Relaxed surfaces of ClZnS2HgH (P21/m)

Miller indices refer to the conventional cell with roughly a = 3.9 Å, b = 4.0 Å, c = 15.9 Å, beta = 90.9°. A slab's termination, or an adsorbate's site, needn't be the most stable one. Unless it was free, the lattice is the bulk crystal's, which may come from another functional.

A (001) slab (2 Cl, 2 H, 2 Hg, 4 S and 2 Zn atoms), relaxed in r2SCAN+rVV10:
12
Lattice="3.8872 0 0 0 3.9188 0 0 0 28.215" pbc="T T F"
Cl 1.118 2.939 6.942
Zn 3.056 2.939 8.209
S 3.124 0.98 9.456
Hg 1.265 0.98 11.095
S 0.827 2.939 12.681
H 2.057 2.939 13.234
H 1.19 0.98 14.981
S 2.421 0.98 15.534
Hg 1.983 2.939 17.12
S 0.124 2.939 18.759
Zn 0.192 0.98 20.006
Cl 2.13 0.98 21.273

A (001) slab (2 Cl, 2 H, 2 Hg, 4 S and 2 Zn atoms), relaxed in r2SCAN+rVV10:
12
Lattice="3.8872 0 0 0 3.9188 0 0 0 28.6993" pbc="T T F"
H 1.34 0.98 6.927
S 2.567 0.98 7.484
Hg 2.131 2.939 9.075
S 0.271 2.939 10.714
Zn 0.34 0.98 11.96
Cl 2.278 0.98 13.212
Cl 0.331 2.939 15.487
Zn 2.268 2.939 16.739
S 2.338 0.98 17.986
Hg 0.478 0.98 19.624
S 0.042 2.939 21.215
H 1.269 2.939 21.772

A (001) slab (4 Cl, 4 H, 4 Hg, 8 S and 4 Zn atoms), relaxed in r2SCAN+rVV10 with the first 14 atoms held:
24
Lattice="3.8872 0 0 0 3.9188 0 0 0 44.5666" pbc="T T F"
H 2.056 2.939 13.211
H 1.192 0.98 15.004
S 2.459 0.98 15.453
Hg 2.217 2.939 17.039
S 0.308 2.939 18.64
Zn 0.336 0.98 19.898
Cl 2.277 0.98 21.145
Cl 0.332 2.939 23.422
Zn 2.273 2.939 24.669
S 2.3 0.98 25.926
Hg 0.391 0.98 27.528
S 0.149 2.939 29.113
H 1.417 2.939 29.563
H 0.552 0.98 31.355
Cl 1.106 2.939 6.927
Zn 3.043 2.939 8.194
S 3.112 0.98 9.44
Hg 1.253 0.98 11.078
S 0.822 2.939 12.665
S 1.787 0.98 31.902
Hg 1.356 2.939 33.488
S 3.384 2.939 35.126
Zn 3.453 0.98 36.373
Cl 1.503 0.98 37.64

A (001) slab (4 Cl, 4 H, 4 Hg, 8 S and 4 Zn atoms), relaxed in r2SCAN+rVV10 with the first 12 atoms held:
24
Lattice="3.8872 0 0 0 3.9188 0 0 0 45.0508" pbc="T T F"
Cl 0.332 2.939 15.488
Zn 2.273 2.939 16.735
S 2.3 0.98 17.993
Hg 0.391 0.98 19.594
S 0.149 2.939 21.18
H 1.417 2.939 21.629
H 0.552 0.98 23.422
S 1.82 0.98 23.871
Hg 1.578 2.939 25.457
S 3.556 2.939 27.058
Zn 3.584 0.98 28.316
Cl 1.637 0.98 29.563
H 1.34 0.98 6.927
S 2.567 0.98 7.484
Hg 2.131 2.939 9.075
S 0.271 2.939 10.714
Zn 0.34 0.98 11.96
Cl 2.278 0.98 13.212
Cl 3.579 2.939 31.839
Zn 1.629 2.939 33.091
S 1.698 0.98 34.337
Hg 3.726 0.98 35.976
S 3.29 2.939 37.567
H 0.629 2.939 38.124
